Relaxed surfaces of LaDy5Al6O18 (Pmc21)

Miller indices refer to the conventional cell with roughly a = 22.3 Å, b = 5.2 Å, c = 5.3 Å. A slab's termination, or an adsorbate's site, needn't be the most stable one. Unless it was free, the lattice is the bulk crystal's, which may come from another functional.

A (001) slab (24 Al, 20 Dy, 4 La and 72 O atoms), relaxed in r2SCAN with the first 48 atoms held:
120
Lattice="5.212 0 0 0 22.2674 0 0 0 25.9477" pbc="T T F"
Dy 3.959 3.775 11.396
Dy 3.969 11.134 11.383
Dy 3.959 18.492 11.396
O 0.858 7.46 11.543
O 0.858 14.807 11.543
O 1.043 0 11.623
Al 1.323 1.958 11.632
Al 1.323 20.309 11.632
La 3.872 0 11.745
Al 1.297 5.625 11.66
Al 1.303 9.297 11.659
Al 1.303 12.971 11.659
Al 1.297 16.642 11.66
O 1.722 3.802 11.759
O 1.747 11.134 11.774
O 1.722 18.466 11.759
Dy 3.847 7.458 11.936
Dy 3.847 14.81 11.936
O 5.059 2.227 12.812
O 4.989 5.291 12.76
O 4.992 9.626 12.762
O 4.992 12.641 12.762
O 4.989 16.976 12.76
O 5.059 20.041 12.812
O 2.447 1.712 13.136
O 2.447 20.556 13.136
O 2.381 5.948 13.218
O 2.386 8.966 13.214
O 2.386 13.301 13.214
O 2.381 16.32 13.218
Dy 1.243 11.134 14.041
Dy 1.253 3.775 14.054
Dy 1.253 18.492 14.054
O 4.354 7.46 14.201
O 4.354 14.807 14.201
O 4.169 0 14.281
Al 3.889 1.958 14.29
Al 3.915 5.625 14.318
Al 3.909 9.297 14.317
Al 3.909 12.971 14.317
Al 3.915 16.642 14.318
Al 3.889 20.309 14.29
La 1.34 0 14.403
O 3.49 3.802 14.417
O 3.465 11.134 14.432
O 3.49 18.466 14.417
Dy 1.365 7.458 14.593
Dy 1.365 14.81 14.593
O 2.305 1.895 7.967
O 2.305 20.372 7.967
O 2.247 5.745 8.108
O 2.25 9.169 8.092
O 2.25 13.098 8.092
O 2.247 16.522 8.108
Dy 1.443 11.134 8.73
Dy 1.478 3.819 8.81
O 4.339 7.463 8.828
O 4.339 14.805 8.828
Dy 1.478 18.449 8.81
La 1.36 0 8.922
O 4.134 0 8.912
O 3.709 3.806 9.022
O 3.651 11.134 9.035
O 3.709 18.461 9.022
Al 3.761 1.896 9.057
Al 3.784 5.722 9.094
Al 3.768 9.21 9.093
Al 3.768 13.058 9.093
Al 3.784 16.546 9.094
Al 3.761 20.372 9.057
Dy 1.32 7.47 9.186
Dy 1.32 14.797 9.186
O 0.155 2.171 10.042
O 0.198 9.606 10.037
O 0.198 12.661 10.037
O 0.155 20.096 10.042
O 0.202 5.324 10.05
O 0.202 16.943 10.05
O 2.778 1.773 10.544
O 2.778 20.495 10.544
O 2.847 5.901 10.638
O 2.838 8.995 10.634
O 2.838 13.272 10.634
O 2.847 16.367 10.638
O 0.191 2.246 15.338
O 0.247 5.337 15.322
O 0.237 9.593 15.328
O 0.237 12.674 15.328
O 0.247 16.931 15.322
O 0.191 20.022 15.338
O 2.775 1.7 15.903
O 2.81 5.939 15.922
O 2.803 8.985 15.925
O 2.803 13.282 15.925
O 2.81 16.329 15.922
O 2.775 20.567 15.903
Al 1.164 1.997 16.842
Dy 3.928 3.758 16.782
Dy 3.922 11.134 16.797
Dy 3.928 18.509 16.782
Al 1.164 20.27 16.842
Al 1.163 5.523 16.874
O 1.047 7.459 16.935
Al 1.16 9.383 16.875
Al 1.16 12.884 16.875
O 1.047 14.809 16.935
Al 1.163 16.745 16.874
O 1.137 0 16.992
O 1.727 3.783 17.114
O 1.727 11.134 17.133
O 1.727 18.484 17.114
Dy 4.048 7.448 17.244
Dy 4.048 14.82 17.244
La 3.936 0 17.399
O 4.898 2.063 17.882
O 4.853 5.488 17.869
O 4.851 9.423 17.872
O 4.851 12.845 17.872
O 4.853 16.779 17.869
O 4.898 20.204 17.882

A (211) slab (36 Al, 30 Dy, 6 La and 108 O atoms), relaxed in r2SCAN with the first 66 atoms held:
180
Lattice="7.4445 0 0 -0.1465 23.4784 0 0 0 26.054" pbc="T T F"
O 3.246 13.412 11.143
O 2.679 1.773 11.175
O 6.328 14.035 11.35
O 7.041 2.395 11.384
O 1.093 9.433 11.442
O 6.402 19.592 11.415
O 6.454 7.777 11.64
Dy 4.633 15.542 11.623
Dy 0.841 15.519 11.69
O 4.73 21.828 11.749
Al 2.96 9.646 11.845
Al 6.683 9.646 11.845
Al 2.854 21.502 11.879
Al 6.604 21.511 11.852
Dy 5.099 3.78 12.004
O 6.912 11.514 12.05
O 1.02 21.197 12.012
Dy 1.291 3.752 12.088
O 4.829 9.859 12.249
O 7.035 5.258 12.341
O 6.414 16.945 12.309
O 6.974 23.321 12.251
O 2.682 5.884 12.549
O 3.141 17.433 12.475
O 4.888 1.284 12.638
O 2.567 11.313 12.652
Dy 0.982 7.389 12.804
O 1.093 13.546 12.813
O 2.665 23.132 12.818
Dy 4.619 7.361 12.885
Al 3.039 1.5 13.043
Al 2.957 13.127 13.014
Al 6.688 13.129 13.006
Al 6.753 1.498 13.051
La 1.15 19.042 13.06
La 4.821 19.026 13.11
O 3.263 3.366 13.25
O 4.829 12.72 13.212
O 3.325 14.93 13.37
O 1.18 1.703 13.453
O 2.682 8.744 13.505
O 3.141 20.68 13.56
O 7.035 9.369 13.716
O 6.414 21.169 13.72
O 6.362 3.165 13.852
O 6.461 14.74 13.937
O 1.081 16.425 13.866
O 4.888 5.394 14.016
Dy 4.633 22.703 14.017
Al 2.955 16.616 14.14
Dy 0.841 22.68 14.084
Al 3.034 4.982 14.21
Al 6.756 4.982 14.21
Al 6.65 16.607 14.167
Dy 5.099 10.753 14.335
O 1.18 4.568 14.404
Dy 1.291 10.725 14.418
O 4.816 16.771 14.456
O 7.15 6.799 14.568
O 6.839 18.53 14.593
O 6.474 0.593 14.704
O 7.041 12.232 14.672
O 3.392 1.215 14.914
O 2.679 12.855 14.879
O 2.753 18.412 14.945
O 4.888 8.253 14.972
O 2.833 15.431 7.8
O 3.155 3.756 7.894
O 4.884 10.447 7.934
O 2.803 20.896 8.011
O 2.67 9.067 8.116
O 0.861 22.733 8.207
O 4.877 22.432 8.267
Al 3.11 10.787 8.375
Al 2.774 22.644 8.36
Dy 4.566 16.658 8.47
Al 6.566 22.843 8.547
Dy 1.45 4.893 8.634
O 0.738 10.726 8.594
Al 6.437 10.936 8.619
O 2.884 12.502 8.605
Dy 1.281 16.598 8.636
Dy 4.759 4.951 8.724
O 3.192 0.881 8.768
O 2.849 18.138 8.783
O 6.619 18.669 8.795
O 3.19 6.43 8.87
O 6.334 7.042 8.911
O 1.079 2.625 9.157
Dy 4.539 8.443 9.168
Al 2.949 14.16 9.189
O 6.54 0.912 9.326
Al 2.955 2.58 9.302
Dy 0.911 8.613 9.348
O 6.293 12.527 9.26
O 4.759 14.686 9.332
La 4.714 20.27 9.321
La 1.1 20.237 9.368
O 6.844 4.511 9.527
O 0.994 14.203 9.626
Al 6.549 14.231 9.603
O 6.757 16.122 9.601
Al 6.771 2.67 9.651
O 4.867 2.863 9.824
O 6.237 9.819 10.022
O 6.747 21.775 9.989
O 3.208 10.538 10.225
O 2.674 22.337 10.223
O 2.654 4.349 10.388
O 2.692 16.003 10.352
O 4.747 17.631 10.444
Dy 1.103 0.421 10.477
Dy 4.611 0.409 10.533
O 1.075 6.508 10.451
Al 6.673 6.227 10.617
Dy 1.338 11.994 10.589
Al 6.575 17.915 10.564
Al 2.945 6.183 10.731
O 1.002 17.882 10.738
Al 2.912 17.877 10.689
O 4.848 5.754 10.881
O 3.332 7.975 11.044
Dy 4.884 11.899 10.978
O 3.027 19.722 11.021
O 2.811 6.586 15.138
Dy 1.027 14.374 15.089
O 1.056 20.627 15.238
Al 3.004 8.401 15.297
Al 2.959 20.27 15.343
Al 6.773 8.375 15.395
Dy 4.574 14.294 15.448
Al 6.657 20.227 15.479
Dy 1.456 2.564 15.592
Dy 4.96 2.556 15.612
O 3.287 10.259 15.626
O 4.826 20.09 15.576
O 1.184 8.676 15.682
O 3.189 22.135 15.712
O 3.325 4.085 15.804
O 2.74 15.785 15.821
O 7.012 16.349 16.004
O 6.509 4.777 16.056
O 1.197 0.158 16.283
O 6.517 10.142 16.271
Al 6.745 0.342 16.445
Al 6.795 12.015 16.405
O 4.911 12.103 16.422
Dy 1.096 6.067 16.512
Dy 4.678 6.172 16.543
O 6.55 21.985 16.533
O 1.142 11.52 16.702
La 4.834 17.764 16.717
Al 3.112 0.417 16.816
O 6.934 2.114 16.773
Al 2.974 12.099 16.811
O 7.041 13.707 16.763
O 4.985 0.351 16.92
La 1.223 17.927 16.87
O 6.56 7.588 17.117
O 3.21 8.202 17.199
O 6.922 19.505 17.228
O 2.788 19.992 17.206
O 2.883 2.132 17.339
Dy 1.19 21.516 17.346
Dy 4.697 9.684 17.42
O 2.916 13.755 17.381
Al 6.829 15.272 17.434
Dy 4.499 21.57 17.425
Al 6.745 3.713 17.484
O 5.084 15.477 17.489
O 1.016 4.094 17.625
Dy 1.45 9.583 17.609
Al 3.146 3.889 17.665
Al 2.716 15.456 17.684
O 5.027 3.818 17.877
O 3.021 5.64 17.864
O 0.934 15.74 18.117
O 3.113 17.16 18.07
O 3.121 10.853 18.221
O 2.778 22.698 18.206

A (011) slab (36 Al, 30 Dy, 6 La and 108 O atoms), relaxed in r2SCAN with the first 72 atoms held:
180
Lattice="7.4445 0 0 0 22.2674 0 0 0 26.7247" pbc="T T F"
O 1.093 5.291 11.542
O 6.912 7.46 11.462
O 1.093 9.626 11.545
O 1.093 12.641 11.545
O 6.912 14.807 11.462
O 1.093 16.976 11.542
O 6.839 0 11.649
O 1.081 2.227 11.628
O 3.325 3.802 11.631
O 3.354 11.134 11.624
O 3.325 18.466 11.631
O 1.081 20.041 11.628
Al 2.955 1.958 11.827
Al 2.955 20.309 11.827
Al 6.65 1.958 11.855
Al 2.957 5.625 11.865
Al 6.688 5.625 11.857
Al 2.96 9.297 11.86
Al 6.683 9.297 11.86
Al 2.96 12.971 11.86
Al 6.683 12.971 11.86
Al 2.957 16.642 11.865
Al 6.688 16.642 11.857
Al 6.65 20.309 11.855
O 2.753 0 12.021
O 4.816 1.712 12.077
O 2.567 7.46 12.097
O 2.567 14.807 12.097
O 4.816 20.556 12.077
O 6.461 3.802 12.229
O 4.829 5.948 12.182
O 4.829 8.966 12.175
O 4.829 13.301 12.175
O 4.829 16.32 12.182
O 6.461 18.466 12.229
O 6.454 11.134 12.258
Dy 0.984 3.775 13.502
Dy 0.982 11.134 13.485
Dy 0.984 18.492 13.502
Dy 4.636 3.775 13.573
Dy 4.619 11.134 13.571
Dy 4.636 18.492 13.573
O 6.937 1.712 13.711
O 2.765 2.227 13.707
O 2.679 5.291 13.72
O 7.041 5.948 13.721
O 7.035 8.966 13.722
O 2.682 9.626 13.72
O 2.682 12.641 13.72
O 7.035 13.301 13.722
O 7.041 16.32 13.721
O 2.679 16.976 13.72
O 2.765 20.041 13.707
O 6.937 20.556 13.711
La 1.172 0 13.807
La 4.946 0 13.755
Dy 5.099 7.458 13.871
Dy 5.099 14.81 13.871
Dy 1.291 7.458 13.959
Dy 1.291 14.81 13.959
O 3.263 7.46 15.183
O 3.263 14.807 15.183
O 4.877 2.227 15.35
O 4.888 5.291 15.263
O 4.888 9.626 15.267
O 7.15 11.134 15.345
O 4.888 12.641 15.267
O 4.888 16.976 15.263
O 4.877 20.041 15.35
O 3.19 0 15.371
O 7.121 3.802 15.352
O 7.121 18.466 15.352
O 2.944 0 8.038
O 6.709 3.832 8.044
O 4.675 5.747 8.022
O 4.698 9.275 8.033
O 6.756 11.134 8.034
O 4.698 12.992 8.033
O 4.675 16.52 8.022
O 6.709 18.436 8.044
Al 6.634 1.906 8.144
O 4.797 1.978 8.057
O 4.797 20.29 8.057
Al 6.634 20.361 8.144
Al 2.941 1.81 8.199
Al 6.562 5.638 8.234
Al 6.591 9.265 8.222
Al 6.591 13.002 8.222
Al 6.562 16.629 8.234
Al 2.941 20.457 8.199
O 6.638 0 8.261
O 1.052 1.897 8.261
Al 2.959 5.432 8.331
O 1.192 9.104 8.349
O 1.192 13.164 8.349
Al 2.959 16.835 8.331
O 1.052 20.37 8.261
O 2.865 3.698 8.421
O 1.191 5.79 8.362
Al 2.959 9.414 8.373
Al 2.959 12.854 8.373
O 1.191 16.477 8.362
O 2.865 18.57 8.421
O 6.635 7.461 8.46
O 6.635 14.806 8.46
O 2.834 11.134 8.625
Dy 4.785 3.645 9.675
Dy 0.907 3.711 9.716
Dy 0.907 18.556 9.716
Dy 4.785 18.623 9.675
Dy 0.839 11.134 9.8
Dy 4.815 11.134 9.767
La 1.119 0 9.864
La 4.836 0 9.85
O 3.11 1.721 10.028
O 6.501 2.168 10.02
O 6.356 5.34 10.046
O 3.163 6.006 10.033
Dy 1.198 7.409 10.04
O 3.185 8.851 10.046
O 6.41 9.597 10.041
O 6.41 12.67 10.041
O 3.185 13.416 10.046
Dy 1.198 14.858 10.04
O 3.163 16.262 10.033
O 6.356 16.927 10.046
O 6.501 20.099 10.02
O 3.11 20.547 10.028
Dy 4.989 7.392 10.053
Dy 4.989 14.876 10.053
Al 6.732 1.948 15.548
Al 3.055 5.612 15.549
Al 3.055 16.655 15.549
Al 6.732 20.32 15.548
Al 2.995 1.968 15.553
Al 6.751 5.669 15.557
Al 3.07 9.313 15.572
Al 6.749 9.291 15.562
Al 3.07 12.954 15.572
Al 6.749 12.976 15.562
Al 6.751 16.599 15.557
Al 2.995 20.3 15.553
O 6.546 0 15.816
O 6.397 7.466 15.826
O 6.397 14.801 15.826
O 1.158 1.7 15.867
O 1.158 20.567 15.867
O 2.788 3.759 15.953
O 1.206 5.904 15.969
O 1.218 8.994 15.98
O 2.784 11.134 15.97
O 1.218 13.273 15.98
O 1.206 16.363 15.969
O 2.788 18.509 15.953
Dy 0.872 3.873 17.149
Dy 4.802 3.891 17.114
Dy 4.758 11.134 17.138
Dy 0.872 18.395 17.149
Dy 4.802 18.377 17.114
Dy 0.865 11.134 17.165
La 1.331 0 17.412
La 4.895 0 17.438
O 6.498 5.253 17.419
O 6.509 9.688 17.418
O 6.509 12.579 17.418
O 6.498 17.014 17.419
O 6.584 2.237 17.481
O 3.441 5.723 17.536
O 3.441 16.544 17.536
O 6.584 20.03 17.481
O 3.21 1.597 17.56
Dy 1.983 7.47 17.58
O 3.514 9.1 17.553
O 3.514 13.167 17.553
Dy 1.983 14.797 17.58
O 3.21 20.671 17.56
Dy 5.891 7.545 17.931
Dy 5.891 14.722 17.931
O 0.303 7.469 18.834
O 0.303 14.798 18.834

A (100) slab (24 Al, 20 Dy, 4 La and 72 O atoms), relaxed in r2SCAN with the first 72 atoms held:
120
Lattice="5.3156 0 0 0 10.424 0 0 0 37.934" pbc="T T F"
O 4.218 2.386 13.011
O 1.561 2.826 13.011
O 4.218 7.598 13.011
O 1.561 8.038 13.011
Al 2.664 1.303 13.342
Al 0.006 3.909 13.342
Al 2.664 6.515 13.342
Al 0.006 9.121 13.342
O 1.109 0.22 13.671
O 3.767 4.992 13.671
O 1.109 5.432 13.671
O 3.767 10.204 13.671
Dy 5.046 1.243 15.178
O 2.779 1.747 15.178
O 0.121 3.465 15.178
Dy 2.388 3.969 15.178
Dy 5.046 6.455 15.178
O 2.779 6.959 15.178
O 0.121 8.677 15.178
Dy 2.388 9.181 15.178
O 1.109 0.22 16.686
O 3.767 4.992 16.686
O 1.109 5.432 16.686
O 3.767 10.204 16.686
Al 2.664 1.303 17.015
Al 0.006 3.909 17.015
Al 2.664 6.515 17.015
Al 0.006 9.121 17.015
O 4.218 2.386 17.346
O 1.561 2.826 17.346
O 4.218 7.598 17.346
O 1.561 8.038 17.346
O 2.548 0.858 18.852
Dy 0.283 1.365 18.854
Dy 2.94 3.847 18.854
O 5.206 4.354 18.852
O 2.548 6.07 18.852
Dy 0.283 6.577 18.854
Dy 2.94 9.059 18.854
O 5.206 9.566 18.852
O 4.223 2.381 20.365
O 1.565 2.831 20.365
O 4.223 7.593 20.365
O 1.565 8.043 20.365
Al 2.665 1.297 20.687
Al 0.007 3.915 20.687
Al 2.665 6.509 20.687
Al 0.007 9.127 20.687
O 1.107 0.223 21.021
O 3.765 4.989 21.021
O 1.107 5.435 21.021
O 3.765 10.201 21.021
Dy 5.059 1.253 22.537
O 2.764 1.722 22.51
O 0.106 3.49 22.51
Dy 2.401 3.959 22.537
Dy 5.059 6.465 22.537
O 2.764 6.934 22.51
O 0.106 8.702 22.51
Dy 2.401 9.171 22.537
O 1.159 0.153 24.085
O 3.817 5.059 24.085
O 1.159 5.365 24.085
O 3.817 10.271 24.085
Al 2.637 1.323 24.354
Al 5.295 3.889 24.354
Al 2.637 6.535 24.354
Al 5.295 9.101 24.354
O 4.14 2.447 24.601
O 1.483 2.765 24.601
O 4.14 7.659 24.601
O 1.483 7.977 24.601
O 2.848 6.92 7.766
O 0.19 8.716 7.766
Dy 5.047 6.62 8.086
Dy 2.389 9.016 8.086
O 1.248 0.21 9.324
O 3.905 5.002 9.324
O 1.072 5.381 9.342
O 3.73 10.255 9.342
Al 2.642 6.317 9.554
Al 5.3 9.319 9.554
Al 2.684 1.296 9.819
Al 0.026 3.916 9.819
O 4.261 7.653 9.916
O 1.603 7.983 9.916
O 4.132 2.46 10.03
O 1.474 2.752 10.03
Dy 0.251 1.358 11.483
Dy 2.909 3.854 11.483
O 2.559 6.084 11.464
Dy 0.291 6.615 11.486
Dy 2.948 9.021 11.486
O 5.217 9.552 11.464
O 2.56 0.827 11.559
O 5.218 4.385 11.559
O 2.624 1.072 26.334
La 0.052 1.365 26.327
La 2.71 3.847 26.327
O 5.282 4.14 26.334
O 2.676 6.246 26.252
La 0.064 6.534 26.329
La 2.721 9.102 26.329
O 0.018 9.39 26.252
O 1.374 7.842 27.992
O 4.031 7.794 27.992
O 1.409 2.586 28.145
O 4.066 2.626 28.145
Al 2.677 6.543 28.083
Al 0.019 9.093 28.083
Al 2.631 1.126 28.384
Al 5.289 4.086 28.384
O 1.387 5.226 28.38
O 4.044 10.41 28.38
O 1.19 0.019 28.567
O 3.848 5.193 28.567
Dy 5.164 1.456 29.774
Dy 2.506 3.756 29.774
O 2.897 1.648 30.189
O 0.239 3.564 30.189
